Relaxed point defects in Hf7TiO16 (P-1)

Each is one defect in a periodic cell, named by the atoms that it adds and removes. Nearby atoms may have rearranged, and its site needn't be the most stable one. Unless it was free, the lattice is the bulk crystal's, which may come from another functional.

Al in place of one Hf atom (AlHf27O64Ti4, charge +1), loosely relaxed in r2SCAN:
96
Lattice="5.0514 -3.9134 -7.8987 -6.2215 -8.1871 0.0004 -5.5489 4.2761 -7.8934" pbc="T T T"
O -2.35 -2.628 -14.972
O -5.467 -6.647 -14.892
O -2.324 0.133 -13.992
O -5.488 -3.927 -13.883
Hf -3.368 -3.671 -13.563
Hf -6.479 -7.738 -13.547
O -4.531 -8.36 -12.985
O -1.409 -4.336 -12.991
Hf -6.327 -4.629 -12.083
Hf -3.151 -0.538 -12.12
O -4.076 -5.031 -11.952
O -0.994 -0.911 -11.917
O -2.848 -2.637 -11.762
O -5.999 -6.696 -11.747
Hf -3.779 -7.088 -11.606
Hf -0.686 -3.015 -11.562
O -2.644 -8.833 -11.054
O -8.105 -4.695 -10.992
O -4.839 -0.606 -11.013
O 0.39 -4.761 -10.921
O -5.549 -3.389 -10.703
O -2.433 0.781 -10.693
Hf -3.574 -4.02 -10.135
Hf -0.498 0.121 -10.106
O -2.56 -6.026 -9.991
O 0.466 -1.958 -9.965
O -7.91 -1.943 -9.984
O -4.725 2.197 -9.984
O -4.609 -7.834 -9.809
Hf -3.668 -9.885 -9.653
Ti -8.929 -5.752 -9.692
O -1.527 -3.705 -9.73
Ti -0.539 -5.792 -9.64
Hf -5.862 -1.681 -9.585
O -7.1 -6.343 -9.09
O -1.756 -10.529 -9.041
O 1.276 -6.43 -9.048
O -3.923 -2.32 -9.043
O -4.596 -5.086 -8.769
O -1.446 -0.921 -8.648
Hf -3.48 -6.796 -8.186
Hf -8.83 -2.709 -8.172
Hf -0.401 -2.718 -8.16
Hf -5.653 1.4 -8.185
O -1.336 -7.194 -7.996
O 1.826 -3.136 -8.006
O -6.611 -3.05 -7.956
O -3.518 0.999 -7.991
O -8.56 -4.784 -7.882
O -3.251 -8.914 -7.779
O -0.123 -4.804 -7.838
O -5.417 -0.679 -7.788
Hf 2.084 -5.231 -7.662
Hf -6.324 -5.11 -7.651
Hf -1.05 -9.247 -7.634
Hf -3.26 -1.061 -7.606
O -5.249 -6.93 -7.136
O -2.082 -2.751 -6.998
O -2.779 -5.521 -6.763
O -8.018 -1.424 -6.759
O -4.973 2.685 -6.76
O 0.544 -1.461 -6.704
Ti 2.327 -2.298 -6.347
Hf -0.875 -6.18 -6.174
Ti -6.203 -1.999 -6.162
Hf -3.045 2.045 -6.221
O -5.16 -4.144 -6.056
O -2.122 -0.019 -6.025
O -7.195 -5.884 -5.879
O -2.031 -10.027 -5.819
Hf -6.329 -7.959 -5.815
O 1.228 -5.906 -5.814
O -4.148 -1.82 -5.81
Hf -3.128 -3.845 -5.657
O -1.155 -4.462 -5.076
O -7.089 -3.061 -4.869
O 1.384 -3.018 -4.866
O -4.042 0.975 -4.776
O -1.927 -7.206 -4.735
O -4.708 -7.757 -4.454
Hf -5.98 -4.753 -4.247
Hf -2.94 -0.757 -4.191
O -0.728 -1.145 -4.09
O -5.89 -6.969 -3.94
O -3.9 -5.287 -3.949
O -2.644 -2.827 -3.843
Hf -0.414 -3.182 -3.713
Al -3.235 -7.166 -3.436
O -5.306 -3.473 -2.818
O -2.156 0.519 -2.838
Hf -3.365 -4.197 -2.233
Hf -0.165 -0.132 -2.238
O -4.379 -7.837 -1.892
O -1.253 -3.907 -1.897
O -1.249 -1.192 -0.899
O -4.359 -5.214 -0.807

Al in place of one Hf atom (AlHf27O64Ti4, atomic moments summing to 0.8 μB), loosely relaxed in r2SCAN:
96
Lattice="5.0514 -3.9134 -7.8987 -6.2215 -8.1871 0.0004 -5.5489 4.2761 -7.8934" pbc="T T T"
O -5.469 -6.672 -14.931
O -2.36 -2.601 -14.947
O -2.33 0.169 -13.927
O -5.477 -4.03 -13.749
Hf -6.486 -7.667 -13.521
Hf -3.4 -3.693 -13.532
O -4.547 -8.331 -12.953
O -1.35 -4.313 -13.034
Al -6.582 -4.676 -12.191
Hf -3.153 -0.53 -12.123
O -3.746 -5.022 -11.929
O -0.966 -0.858 -11.911
O -5.95 -6.488 -11.803
O -2.821 -2.601 -11.767
Hf -3.783 -7.036 -11.601
Hf -0.67 -2.987 -11.574
O -2.666 -8.778 -11.006
O -8.024 -4.786 -10.978
O -4.894 -0.68 -11.043
O 0.401 -4.755 -10.946
O -5.634 -3.568 -10.816
O -2.464 0.794 -10.698
Hf -3.511 -4.051 -10.152
Hf -0.501 0.146 -10.106
O -7.964 -1.96 -9.983
O 0.471 -1.948 -9.985
O -4.776 2.154 -9.984
O -2.527 -6.038 -9.897
O -4.65 -7.795 -9.797
O -1.503 -3.718 -9.767
Ti -8.937 -5.771 -9.667
Hf -3.682 -9.863 -9.61
Ti -0.496 -5.787 -9.642
Hf -5.908 -1.682 -9.579
O -3.978 -2.33 -9.099
O -1.756 -10.513 -9.026
O -7.14 -6.383 -9.023
O 1.304 -6.399 -9.032
O -4.635 -5.057 -8.811
O -1.501 -0.956 -8.751
Hf -3.467 -6.795 -8.163
Hf -8.809 -2.702 -8.162
Hf -0.383 -2.713 -8.174
Hf -5.673 1.429 -8.148
O 1.809 -3.05 -7.951
O -6.602 -3.049 -7.997
O -3.519 1.018 -7.98
O -1.279 -7.201 -7.928
O -3.232 -8.851 -7.802
O -8.533 -4.77 -7.83
O -0.115 -4.792 -7.833
O -5.414 -0.672 -7.824
Hf -1.054 -9.249 -7.578
Hf -6.328 -5.104 -7.624
Hf 2.088 -5.139 -7.612
Hf -3.252 -1.061 -7.645
O -5.231 -6.867 -7.09
O -2.115 -2.772 -7.06
O -8.001 -1.426 -6.773
O 0.383 -1.431 -6.772
O -2.779 -5.54 -6.733
O -4.967 2.71 -6.742
Ti 2.21 -2.046 -6.154
Hf -3.037 2.069 -6.207
Hf -0.834 -6.194 -6.149
O -5.167 -4.136 -6.056
Ti -6.19 -1.985 -6.136
O -2.078 -0.01 -6.038
O -2.004 -9.98 -5.785
O -7.183 -5.866 -5.813
O 1.219 -5.915 -5.812
O -4.133 -1.801 -5.83
Hf -6.222 -7.929 -5.689
Hf -3.136 -3.825 -5.669
O -4.281 -8.611 -5.108
O -1.184 -4.464 -5.075
O -7.081 -3.068 -4.876
O 1.284 -3.075 -4.859
O -4.025 0.992 -4.781
O -1.845 -7.272 -4.737
Hf -6.023 -4.805 -4.231
Hf -2.92 -0.732 -4.224
O -0.728 -1.124 -4.062
O -3.865 -5.195 -4.017
O -5.728 -6.914 -3.874
O -2.636 -2.799 -3.848
Hf -3.572 -7.299 -3.664
Hf -0.442 -3.19 -3.687
O -5.302 -3.48 -2.797
O -2.178 0.54 -2.83
Hf -3.375 -4.175 -2.213
Hf -0.233 -0.101 -2.235
O -4.391 -8.016 -1.863
O -1.282 -3.931 -1.878
O -1.269 -1.172 -0.879
O -4.363 -5.227 -0.808

Al in place of one Hf atom (AlHf55O128Ti8, charge -1), loosely relaxed in r2SCAN:
192
Lattice="10.6003 -8.1895 -0.0053 11.2729 4.2737 -7.8992 1.1701 12.1004 7.8983" pbc="T T T"
O 11.864 2.691 -6.784
O 17.247 -1.378 -6.75
Hf 13.786 2.05 -6.219
Ti 19.006 -1.834 -6.048
O 14.738 0.018 -6.016
O 9.478 4 -6.049
O 15.844 2.348 -5.866
O 21.084 -1.801 -5.803
Hf 16.814 0.326 -5.657
Hf 11.485 4.368 -5.659
O 13.45 3.727 -5.072
O 18.787 -0.311 -4.991
O 18.149 -3.036 -4.856
O 15.922 5.117 -4.874
O 12.76 0.968 -4.801
O 21.17 0.976 -4.756
Hf 13.895 -0.731 -4.201
Hf 17.015 3.325 -4.223
Hf 8.624 3.382 -4.247
Hf 11.709 7.464 -4.209
O 16.088 -1.135 -4.072
O 13.921 7.07 -4.067
O 19.144 2.837 -3.998
O 10.779 2.992 -4.012
O 8.919 1.273 -3.889
O 17.043 1.304 -3.877
O 14.176 -2.803 -3.844
O 11.998 5.393 -3.839
Hf 16.402 -3.18 -3.704
Hf 11.073 0.893 -3.671
Hf 14.199 5.004 -3.691
Al 19.73 0.87 -3.603
O 6.926 3.314 -3.107
O 15.308 3.321 -3.089
O 12.151 -0.857 -3.04
O 10.002 7.38 -3.039
O 11.512 -3.487 -2.81
O 6.227 0.548 -2.838
O 14.597 0.519 -2.801
O 9.34 4.721 -2.825
O 17.749 4.68 -2.825
O 12.481 8.732 -2.83
Hf 8.189 -0.097 -2.252
Hf 16.655 -0.057 -2.299
Hf 19.677 3.95 -2.258
Hf 13.455 -4.17 -2.226
Hf 11.263 4.017 -2.208
Hf 14.429 8.086 -2.24
O 9.198 -2.112 -2.097
O 3.818 1.968 -2.093
O 12.221 1.953 -2.082
O 7.045 6.126 -2.087
O 15.423 6.081 -2.093
O 10.078 10.139 -2.125
O 18.696 0.318 -2.036
O 15.549 -3.904 -1.891
O 10.229 0.195 -1.855
O 13.34 4.278 -1.868
O 21.767 4.266 -1.887
Ti 9.072 6.337 -1.806
Ti 17.51 6.264 -1.756
O 16.468 8.409 -1.847
Ti 11.245 -1.89 -1.747
Hf 5.891 2.237 -1.696
Hf 14.295 2.215 -1.694
Hf 12.12 10.409 -1.697
O 13.065 -2.497 -1.133
O 7.82 1.583 -1.139
O 16.227 1.584 -1.134
O 10.873 5.701 -1.128
O 19.288 5.676 -1.141
O 14.061 9.766 -1.121
O 7.152 -1.165 -0.897
O 15.577 -1.158 -0.905
O 13.373 7.018 -0.888
O 21.775 7.011 -0.905
O 12.443 -5.239 -0.844
O 10.251 2.945 -0.833
O 18.682 2.957 -0.83
O 16.502 11.146 -0.822
Hf 8.296 -2.86 -0.285
Hf 2.954 1.212 -0.276
Hf 11.36 1.194 -0.268
Hf 6.118 5.344 -0.298
Hf 14.527 5.323 -0.293
Hf 9.175 9.389 -0.336
Hf 17.618 9.396 -0.266
Hf 12.326 13.508 -0.293
O 10.458 -3.262 -0.106
O 5.165 0.873 -0.066
O 13.571 0.868 -0.054
O 8.261 4.923 -0.099
O 16.683 4.925 -0.112
O 11.386 9.046 -0.079
O 19.783 9.053 -0.091
O 14.494 13.118 -0.118
O 3.229 -0.861 0.035
O 9.427 7.325 0.012
O 8.542 -4.93 0.121
O 11.655 -0.875 0.051
O 14.768 3.249 0.109
O 6.356 3.254 0.094
O 17.878 7.31 0.058
O 12.587 11.436 0.102
Hf 13.879 -1.207 0.247
Hf 10.703 -5.332 0.284
Hf 5.447 -1.194 0.254
Hf 8.509 2.857 0.285
Hf 16.933 2.852 0.273
Hf 11.67 6.983 0.254
Hf 20.083 6.999 0.268
Hf 14.753 11.049 0.286
O 6.558 -2.932 0.827
O 4.38 5.24 0.83
O 12.785 5.24 0.833
O 7.48 9.333 0.845
O 10.593 13.413 0.821
O 1.259 1.169 0.885
O 9.66 1.152 0.894
O 15.923 9.368 0.902
O 9.011 -1.588 1.119
O 3.754 2.495 1.118
O 12.163 2.488 1.119
O 6.806 6.599 1.137
O 15.226 6.609 1.12
O 9.981 10.664 1.102
Hf 10.918 -2.25 1.716
Ti 13.984 1.881 1.739
Hf 8.738 5.954 1.677
Hf 17.161 5.959 1.679
Ti 11.788 10.068 1.735
Ti 5.567 1.878 1.761
O 4.401 7.996 1.849
O 12.805 7.994 1.845
O 6.588 -0.208 1.86
O 1.276 3.917 1.878
O 9.691 3.907 1.872
O 7.504 12.094 1.872
O 13.008 -1.965 2.078
O 7.616 2.105 2.092
O 16.044 2.105 2.083
O 10.804 6.234 2.064
O 19.222 6.222 2.079
O 13.85 10.29 2.08
Hf 8.62 0.063 2.244
Hf 3.37 4.173 2.211
Hf 11.774 4.168 2.2
Hf 6.451 8.288 2.23
Hf 14.855 8.289 2.232
Hf 9.593 12.348 2.194
O 10.594 -0.554 2.832
O 5.306 3.479 2.806
O 13.712 3.475 2.8
O 8.406 7.646 2.818
O 16.823 7.645 2.824
O 11.526 11.656 2.796
O 13.065 0.843 3.023
O 10.874 9.029 3.028
O 7.721 4.878 3.099
O 16.127 4.882 3.09
Hf 8.835 3.169 3.681
Hf 3.56 7.288 3.656
Hf 11.963 7.292 3.661
Hf 6.654 11.371 3.684
O 11.034 2.781 3.832
O 8.859 10.978 3.832
O 5.72 6.912 3.869
O 14.125 6.906 3.862
O 3.87 5.192 4.02
O 12.263 5.188 4.007
O 9.115 1.086 4.051
O 6.948 9.306 4.055
Hf 11.338 0.721 4.204
Hf 6.025 4.81 4.232
Hf 14.431 4.809 4.215
Hf 9.152 8.911 4.207
O 1.875 7.218 4.794
O 10.272 7.21 4.794
O 7.114 3.06 4.858
O 4.923 11.259 4.858
O 9.585 4.454 5.057
O 4.275 8.621 5.086
Hf 11.542 3.813 5.648
Hf 6.213 7.932 5.68
O 7.176 5.879 5.8
O 1.956 9.996 5.8
O 13.588 4.118 6.026
O 8.299 8.185 6.023
Ti 4.003 10.217 6.14
Hf 9.238 6.124 6.22
O 11.175 5.493 6.766
O 5.821 9.618 6.76
